Relaxed structures: K(110) on YOF(0001) (rhombohedral oxyfluoride structure)

The metal film is strained to fit the substrate, and the learned potential PET-MAD placed it. DFT then relaxed the substrate's upper half and the film's two nearest planes, with the rest of the film rigid.

The strained film alone (24 K atoms), relaxed in r2SCAN+rVV10:
24
Lattice="7.572 6.5575 0 -5.679 9.8363 0 0 0 36.1852" pbc="T T F"
K -0.113 12.764 19.217
K 1.163 4.028 19.296
K 4.632 7.335 19.396
K 0.236 8.419 19.432
K -4.178 9.471 19.374
K 4.338 11.707 19.358
K -1.235 2.692 23.107
K 1.918 10.359 23.112
K -2.496 11.447 23.068
K 1.094 14.722 23.136
K 2.363 5.995 23.183
K -2.047 7.095 23.219
K 0.538 4.114 27.006
K 4.324 7.393 27.006
K -0.093 8.486 27.006
K -4.51 9.579 27.006
K 3.693 11.764 27.006
K -0.724 12.857 27.006
K -1.355 2.474 30.755
K 2.431 5.753 30.755
K -1.986 6.846 30.755
K 1.8 10.125 30.755
K -2.617 11.218 30.755
K 1.169 14.497 30.755

The substrate's slab alone (36 F, 36 O and 36 Y atoms), relaxed in r2SCAN+rVV10:
108
Lattice="7.572 6.5575 0 -5.679 9.8363 0 0 0 36.1852" pbc="T T F"
F 1.892 3.277 5.5
F -0.001 6.556 5.5
F 3.785 6.556 5.5
F 7.571 6.556 5.5
F -1.894 9.835 5.5
F 1.892 9.835 5.5
F 5.678 9.835 5.5
F -0.001 13.114 5.5
F 3.785 13.114 5.5
Y 0 4.37 6.562
Y 3.786 4.37 6.562
Y -1.893 7.649 6.562
Y 1.893 7.649 6.562
Y 5.679 7.649 6.562
Y -3.787 10.928 6.562
Y 0 10.928 6.562
Y 3.786 10.928 6.562
Y 1.893 14.207 6.562
O -0.001 2.185 7.127
O -1.894 5.463 7.127
O 1.892 5.463 7.127
O 5.678 5.464 7.127
O -3.787 8.742 7.127
O -0.001 8.742 7.127
O 3.785 8.742 7.127
O -1.894 12.021 7.127
O 1.892 12.021 7.127
O 0 4.371 8.813
O 3.786 4.371 8.813
O -1.893 7.65 8.813
O 1.893 7.65 8.813
O 5.679 7.65 8.813
O -3.786 10.928 8.813
O 0 10.928 8.813
O 3.786 10.928 8.813
O 1.893 14.207 8.813
Y 0 2.185 9.375
Y -1.893 5.464 9.375
Y 1.893 5.464 9.375
Y 5.679 5.464 9.375
Y -3.786 8.743 9.375
Y 0 8.743 9.375
Y 3.786 8.743 9.375
Y -1.893 12.021 9.375
Y 1.893 12.021 9.375
F 0 0 10.426
F -1.893 3.279 10.426
F 1.893 3.279 10.426
F -3.786 6.558 10.426
F 0 6.558 10.426
F 3.786 6.558 10.426
F -1.893 9.836 10.426
F 1.893 9.836 10.426
F 0 13.115 10.426
F 0 2.186 11.783
F -1.893 5.465 11.783
F 1.893 5.465 11.783
F 5.679 5.465 11.783
F -3.786 8.743 11.783
F 0 8.743 11.783
F 3.786 8.743 11.783
F -1.893 12.022 11.783
F 1.893 12.022 11.783
Y 0 -0.001 12.832
Y -1.893 3.278 12.832
Y 1.893 3.278 12.832
Y -3.786 6.557 12.832
Y 0 6.557 12.832
Y 3.786 6.557 12.832
Y -1.893 9.836 12.832
Y 1.893 9.836 12.832
Y 0 13.114 12.832
O 0 4.371 13.394
O 3.786 4.371 13.394
O -1.893 7.65 13.394
O 1.893 7.65 13.394
O 5.678 7.65 13.394
O -3.787 10.929 13.394
O 0 10.929 13.394
O 3.786 10.929 13.394
O 1.893 14.207 13.394
O 1.892 3.278 15.077
O -0.001 6.556 15.077
O 3.785 6.556 15.077
O 7.571 6.556 15.077
O -1.894 9.835 15.077
O 1.892 9.835 15.077
O 5.678 9.835 15.077
O -0.001 13.114 15.077
O 3.785 13.114 15.077
Y -0.001 4.371 15.643
Y 3.785 4.371 15.643
Y -1.894 7.649 15.643
Y 1.892 7.649 15.643
Y 5.678 7.649 15.643
Y -3.787 10.928 15.643
Y -0.001 10.928 15.643
Y 3.785 10.928 15.643
Y 1.892 14.207 15.643
F -0.001 2.185 16.704
F -1.894 5.464 16.704
F 1.892 5.464 16.704
F 5.678 5.464 16.704
F -3.787 8.742 16.704
F -0.001 8.742 16.704
F 3.785 8.742 16.704
F -1.894 12.021 16.704
F 1.892 12.021 16.704

The strained film alone (24 K atoms), relaxed in r2SCAN+rVV10:
24
Lattice="7.572 6.5575 0 -5.679 9.8363 0 0 0 36.1852" pbc="T T F"
K 0.351 3.929 18.784
K 4.137 7.208 18.784
K -0.28 8.301 18.784
K -4.697 9.394 18.784
K 3.506 11.58 18.784
K -0.911 12.673 18.784
K 2.23 5.576 22.672
K -2.187 6.669 22.672
K 6.016 8.855 22.672
K 1.599 9.948 22.672
K -2.818 11.041 22.672
K 0.968 14.32 22.672
K 0.344 3.928 26.44
K 4.13 7.207 26.44
K -0.287 8.3 26.44
K -4.704 9.393 26.44
K 3.499 11.579 26.44
K -0.918 12.672 26.44
K 2.237 5.568 30.189
K -2.18 6.661 30.189
K 6.023 8.847 30.189
K 1.606 9.94 30.189
K -2.811 11.032 30.189
K 0.975 14.311 30.189
